Relaxed structures from a DFT study of Cu substituting for Al at the Σ9 (221)[1-10] symmetric tilt grain boundary in CsCl-type NiAl

They can include metastable forms and reference structures, such as a clean host or a free molecule. Learned potentials proposed many of the starting structures, and made any amorphous part.

A bicrystal and its third vector (Al83CuNi84), relaxed in r2SCAN:
168
Lattice="6.075 6.075 0.0054 -6.075 6.075 0.0054 0 0.0247 27.6707" pbc="T T T"
Al -4.051 4.301 0.303
Al 0 4.301 0.304
Al 4.048 4.301 0.309
Ni -0.001 2.118 1.276
Ni -4.051 6.53 1.349
Ni -0.001 6.53 1.345
Ni 4.049 6.53 1.345
Ni -2.026 8.193 1.286
Ni 2.024 8.192 1.282
Al -2.026 5.594 2.276
Al 2.024 5.594 2.283
Al -0.001 11.669 2.281
Al -2.026 2.75 2.736
Al 2.024 2.751 2.741
Ni -4.051 4.215 2.732
Ni -0.002 4.216 2.733
Ni 4.049 4.216 2.738
Al -0.001 8.825 2.741
Ni -0.002 1.6 3.649
Ni -2.025 7.675 3.66
Ni 2.024 7.674 3.657
Al -4.051 6.273 4.008
Al -0.001 6.272 4.005
Al 4.049 6.272 4.005
Ni -2.027 4.817 4.525
Ni 2.024 4.818 4.533
Ni 0 10.892 4.531
Al -0.002 3.529 5.032
Al -2.025 9.604 5.042
Al 2.024 9.603 5.037
Ni -2.027 2.173 5.434
Ni 2.024 2.175 5.436
Ni 0 8.248 5.44
Al -0.001 0.814 5.945
Al -2.026 6.889 5.956
Al 2.024 6.886 5.956
Ni -4.051 5.554 6.394
Ni -0.002 5.551 6.399
Ni 4.05 5.551 6.405
Al -2.027 4.196 6.905
Al 2.024 4.196 6.912
Al 0.001 10.271 6.911
Ni -0.004 2.84 7.396
Ni -2.023 8.915 7.407
Ni 2.024 8.912 7.402
Al -4.051 7.58 7.84
Al 0.001 7.574 7.844
Al 4.047 7.574 7.844
Ni -0.002 0.149 8.353
Ni -2.025 6.224 8.364
Ni 2.024 6.215 8.371
Al -4.051 4.875 8.777
Al -0.002 4.875 8.781
Al 4.05 4.875 8.787
Ni -2.027 3.554 9.295
Ni 2.024 3.56 9.299
Ni 0 9.629 9.3
Al -0.005 2.138 9.767
Al -2.022 8.213 9.778
Al 2.024 8.207 9.775
Ni -4.051 6.866 10.156
Ni 0.002 6.855 10.173
Ni 4.046 6.855 10.173
Al -2.028 5.592 10.864
Al 2.024 5.586 10.916
Al 0.001 11.667 10.87
Ni -4.051 4.12 11.074
Ni -0.005 4.127 11.079
Ni 4.053 4.127 11.085
Al -2.026 2.824 11.647
Al 2.024 2.815 11.633
Al -0.001 8.899 11.652
Ni -0.002 1.718 12.274
Ni -2.025 7.793 12.285
Ni 2.024 7.792 12.282
Ni -4.051 6.186 12.458
Ni 0.014 6.188 12.483
Ni 4.034 6.188 12.483
Al 0.014 3.828 13.553
Al -2.022 5.76 13.599
Al -2.04 9.903 13.564
Al 2.024 9.901 13.555
Al -0.004 11.835 13.605
Al 2.024 5.845 13.737
Al -4.051 7.861 14.146
Al 0.026 7.862 14.179
Al 4.022 7.862 14.179
Ni -2.037 3.978 15.1
Ni 2.024 3.955 15.1
Ni 0.01 10.053 15.105
Ni -4.051 5.637 15.19
Ni -0.027 5.618 15.212
Ni 4.076 5.618 15.217
Al 0.006 0.549 16.1
Al -2.033 6.624 16.111
Cu 2.024 6.692 16.065
Al 0.009 3.374 16.571
Ni -4.051 7.973 16.569
Ni -0.053 8.014 16.587
Ni 4.101 8.014 16.587
Al -2.036 9.449 16.582
Al 2.024 9.39 16.563
Ni 2.024 4.547 17.448
Ni -2.014 4.551 17.455
Ni -0.013 10.625 17.461
Al -4.051 5.926 17.816
Al 0.047 5.959 17.781
Al 4.001 5.959 17.786
Ni -0.001 1.309 18.355
Ni -2.026 7.384 18.365
Ni 2.024 7.428 18.378
Al 2.024 2.625 18.839
Al -2.019 2.624 18.859
Al -0.008 8.699 18.864
Ni 0.008 3.981 19.236
Ni 2.024 10.04 19.248
Ni -2.034 10.056 19.247
Al -2.021 5.325 19.758
Al 2.024 5.335 19.757
Al -0.005 11.4 19.764
Ni -4.051 6.667 20.211
Ni -0.002 6.666 20.211
Ni 4.05 6.666 20.211
Al 0.001 1.953 20.719
Al -2.028 8.028 20.73
Al 2.024 8.027 20.73
Ni -2.024 3.305 21.221
Ni 2.024 3.309 21.212
Ni -0.003 9.38 21.226
Al -4.051 4.643 21.644
Al 0 4.644 21.644
Al 4.048 4.644 21.649
Ni -2.025 5.999 22.164
Ni 2.024 5.999 22.169
Ni -0.002 12.074 22.169
Al -4.051 7.347 22.603
Al -0.001 7.346 22.602
Al 4.049 7.346 22.602
Ni -0.002 2.591 23.105
Ni -2.025 8.666 23.116
Ni 2.024 8.664 23.116
Al -2.026 4.011 23.586
Al 2.024 4.009 23.587
Al -0.001 10.086 23.591
Ni -4.051 5.36 23.963
Ni 0.001 5.359 23.964
Ni 4.047 5.359 23.97
Al -0.001 0.554 24.682
Al -2.026 6.629 24.692
Al 2.024 6.629 24.689
Ni -4.051 8.097 24.906
Ni -0.001 8.096 24.905
Ni 4.049 8.096 24.905
Al -0.001 3.328 25.45
Al -2.026 9.403 25.461
Al 2.024 9.404 25.456
Ni -2.025 4.425 26.105
Ni 2.024 4.425 26.109
Ni -0.002 10.5 26.111
Ni -4.051 6.028 26.273
Ni -0.001 6.028 26.273
Ni 4.049 6.028 26.279
Al -0.001 0.388 27.426
Al -2.026 2.327 27.385
Al 2.024 2.327 27.389
Al -2.026 6.463 27.437
Al 2.024 6.462 27.433
Al -0.001 8.402 27.391
